Relaxed surfaces of Cu5Ni2Sn4Sb4 (P-3m1)

Miller indices refer to the conventional cell with roughly a = 4.1 Å, c = 20.0 Å. A slab's termination, or an adsorbate's site, needn't be the most stable one. Unless it was free, the lattice is the bulk crystal's, which may come from another functional.

A (11-20) slab with S added as an adsorbate (25 Cu, 10 Ni, 1 S, 20 Sb and 20 Sn atoms), relaxed in r2SCAN with the first 45 atoms held:
76
Lattice="7.0239 0 0 0 20.0128 0 0 0 22.3905" pbc="T T F"
Sn 5.845 1.272 5.807
Sn 1.179 18.741 5.807
Cu 3.512 0 5.901
Sb 1.21 3.842 5.896
Sb 5.814 16.171 5.896
Cu 3.509 2.523 6.02
Sn 5.733 6.227 5.979
Sn 1.291 13.785 5.979
Cu 3.515 17.489 6.02
Ni 3.437 5.03 6.13
Cu 3.414 7.509 6.112
Cu 3.61 12.504 6.112
Ni 3.587 14.982 6.13
Sb 1.264 8.976 6.191
Sb 5.76 11.037 6.191
Cu 0 0 7.844
Sn 2.303 1.19 7.874
Cu 0.014 2.534 7.891
Sb 4.733 3.871 7.905
Ni 7.021 5.015 7.939
Cu 7.016 7.563 7.933
Sb 4.75 8.874 7.879
Sb 2.274 11.139 7.879
Cu 0.008 12.45 7.933
Ni 0.003 14.998 7.939
Sb 2.291 16.142 7.905
Cu 7.01 17.479 7.891
Sn 4.721 18.823 7.874
Sn 2.247 6.197 8
Sn 4.777 13.816 8
Cu 3.512 0 9.945
Sn 5.889 1.214 9.945
Cu 3.499 2.524 9.945
Sb 1.161 3.835 9.945
Ni 3.532 5.03 9.945
Sn 5.867 6.249 9.945
Cu 3.501 7.611 9.945
Sb 1.128 8.935 9.945
Sb 5.896 11.078 9.945
Cu 3.523 12.402 9.945
Sn 1.157 13.763 9.945
Ni 3.492 14.983 9.945
Sb 5.863 16.178 9.945
Cu 3.524 17.489 9.945
Sn 1.135 18.799 9.945
Ni 7.008 4.997 11.945
Sn 2.236 6.183 11.884
Sn 4.783 13.816 11.864
Ni 0.023 15.014 11.94
Sn 2.305 1.153 11.997
Cu 0.02 2.513 12.02
Sb 4.715 3.867 11.961
Cu 7.022 7.562 11.959
Sb 4.756 8.866 12.012
Sb 2.268 11.132 11.995
Cu 0.014 12.458 11.965
Sb 2.328 16.177 11.976
Cu 7.003 17.489 12.032
Sn 4.651 18.842 12.044
Cu 7.009 20.003 12.061
Sb 1.27 8.974 13.704
Sb 5.77 11.026 13.695
Ni 3.433 5.03 13.755
Cu 3.413 7.508 13.77
Cu 3.622 12.485 13.758
Ni 3.606 14.959 13.753
Cu 3.437 2.55 13.858
Sn 5.733 6.225 13.908
Sn 1.313 13.801 13.909
Sb 1.173 3.896 14.019
Cu 3.576 17.416 13.991
Cu 3.449 0.061 14.107
Sn 5.78 1.371 14.112
Sb 5.882 16.042 14.07
Sn 0.281 18.742 14.47
S 2.543 18.644 15.521

A (11-20) slab with S added as an adsorbate (25 Cu, 10 Ni, 1 S, 20 Sb and 20 Sn atoms), relaxed in r2SCAN with the first 45 atoms held:
76
Lattice="7.0239 0 0 0 20.0128 0 0 0 22.3905" pbc="T T F"
Sn 5.845 1.272 5.807
Sn 1.179 18.741 5.807
Cu 3.512 0 5.901
Sb 1.21 3.842 5.896
Sb 5.814 16.171 5.896
Cu 3.509 2.523 6.02
Sn 5.733 6.227 5.979
Sn 1.291 13.785 5.979
Cu 3.515 17.489 6.02
Ni 3.437 5.03 6.13
Cu 3.414 7.509 6.112
Cu 3.61 12.504 6.112
Ni 3.587 14.982 6.13
Sb 1.264 8.976 6.191
Sb 5.76 11.037 6.191
Cu 0 0 7.844
Sn 2.303 1.19 7.874
Cu 0.014 2.534 7.891
Sb 4.733 3.871 7.905
Ni 7.021 5.015 7.939
Cu 7.016 7.563 7.933
Sb 4.75 8.874 7.879
Sb 2.274 11.139 7.879
Cu 0.008 12.45 7.933
Ni 0.003 14.998 7.939
Sb 2.291 16.142 7.905
Cu 7.01 17.479 7.891
Sn 4.721 18.823 7.874
Sn 2.247 6.197 8
Sn 4.777 13.816 8
Cu 3.512 0 9.945
Sn 5.889 1.214 9.945
Cu 3.499 2.524 9.945
Sb 1.161 3.835 9.945
Ni 3.532 5.03 9.945
Sn 5.867 6.249 9.945
Cu 3.501 7.611 9.945
Sb 1.128 8.935 9.945
Sb 5.896 11.078 9.945
Cu 3.523 12.402 9.945
Sn 1.157 13.763 9.945
Ni 3.492 14.983 9.945
Sb 5.863 16.178 9.945
Cu 3.524 17.489 9.945
Sn 1.135 18.799 9.945
Ni 7.021 5.023 11.95
Sn 2.246 6.201 11.884
Cu 0.017 12.448 11.929
Sn 4.731 13.845 11.937
Cu 7.014 0.007 12.044
Sn 2.295 1.185 12.01
Cu 0.017 2.541 12.003
Sb 4.737 3.875 11.981
Cu 7.013 7.579 11.956
Sb 4.714 8.88 11.974
Sb 2.319 11.157 12.006
Ni 7.022 15.01 11.966
Sb 2.292 16.126 11.984
Cu 7.016 17.492 11.989
Sn 4.708 18.835 11.997
Sb 1.269 9.004 13.683
Sb 5.788 11.026 13.695
Ni 3.437 5.037 13.756
Cu 3.412 7.519 13.771
Cu 3.493 2.539 13.86
Sn 5.728 6.241 13.899
Cu 3.605 12.428 13.873
Ni 3.56 15.057 13.892
Cu 3.465 17.544 13.864
Cu 3.504 0.02 13.988
Sb 1.199 3.863 14.003
Sb 5.788 16.274 14.011
Sn 5.83 1.279 14.078
Sn 1.149 18.796 14.099
Sn 0.599 13.743 14.213
S 2.801 13.761 15.427

A (11-20) slab (25 Cu, 10 Ni, 20 Sb and 20 Sn atoms), relaxed in r2SCAN with the first 45 atoms held:
75
Lattice="7.0239 0 0 0 20.0128 0 0 0 22.3905" pbc="T T F"
Sn 5.845 1.272 5.807
Sn 1.179 18.741 5.807
Cu 3.512 0 5.901
Sb 1.21 3.842 5.896
Sb 5.814 16.171 5.896
Cu 3.509 2.523 6.02
Sn 5.733 6.227 5.979
Sn 1.291 13.785 5.979
Cu 3.515 17.489 6.02
Ni 3.437 5.03 6.13
Cu 3.414 7.509 6.112
Cu 3.61 12.504 6.112
Ni 3.587 14.982 6.13
Sb 1.264 8.976 6.191
Sb 5.76 11.037 6.191
Cu 0 0 7.844
Sn 2.303 1.19 7.874
Cu 0.014 2.534 7.891
Sb 4.733 3.871 7.905
Ni 7.021 5.015 7.939
Cu 7.016 7.563 7.933
Sb 4.75 8.874 7.879
Sb 2.274 11.139 7.879
Cu 0.008 12.45 7.933
Ni 0.003 14.998 7.939
Sb 2.291 16.142 7.905
Cu 7.01 17.479 7.891
Sn 4.721 18.823 7.874
Sn 2.247 6.197 8
Sn 4.777 13.816 8
Cu 3.512 0 9.945
Sn 5.889 1.214 9.945
Cu 3.499 2.524 9.945
Sb 1.161 3.835 9.945
Ni 3.532 5.03 9.945
Sn 5.867 6.249 9.945
Cu 3.501 7.611 9.945
Sb 1.128 8.935 9.945
Sb 5.896 11.078 9.945
Cu 3.523 12.402 9.945
Sn 1.157 13.763 9.945
Ni 3.492 14.983 9.945
Sb 5.863 16.178 9.945
Cu 3.524 17.489 9.945
Sn 1.135 18.799 9.945
Ni 7.018 5.013 11.945
Sn 2.245 6.19 11.89
Sn 4.779 13.823 11.89
Ni 0.006 14.999 11.946
Sn 2.302 1.186 12.009
Cu 0.021 2.534 11.999
Sb 4.735 3.864 11.982
Cu 7.022 7.565 11.955
Sb 4.755 8.878 12.008
Sb 2.27 11.136 12.009
Cu 0.003 12.447 11.955
Sb 2.289 16.15 11.982
Cu 7.003 17.478 12
Sn 4.721 18.825 12.008
Cu -0.001 0 12.055
Sb 1.27 8.968 13.702
Sb 5.753 11.045 13.702
Ni 3.439 5.027 13.758
Cu 3.419 7.509 13.77
Cu 3.605 12.504 13.772
Ni 3.585 14.987 13.759
Cu 3.491 2.526 13.866
Sn 5.737 6.228 13.905
Sn 1.287 13.784 13.906
Cu 3.533 17.486 13.867
Cu 3.513 0 13.982
Sb 1.199 3.858 14.004
Sb 5.825 16.155 14.005
Sn 5.83 1.282 14.073
Sn 1.196 18.732 14.072
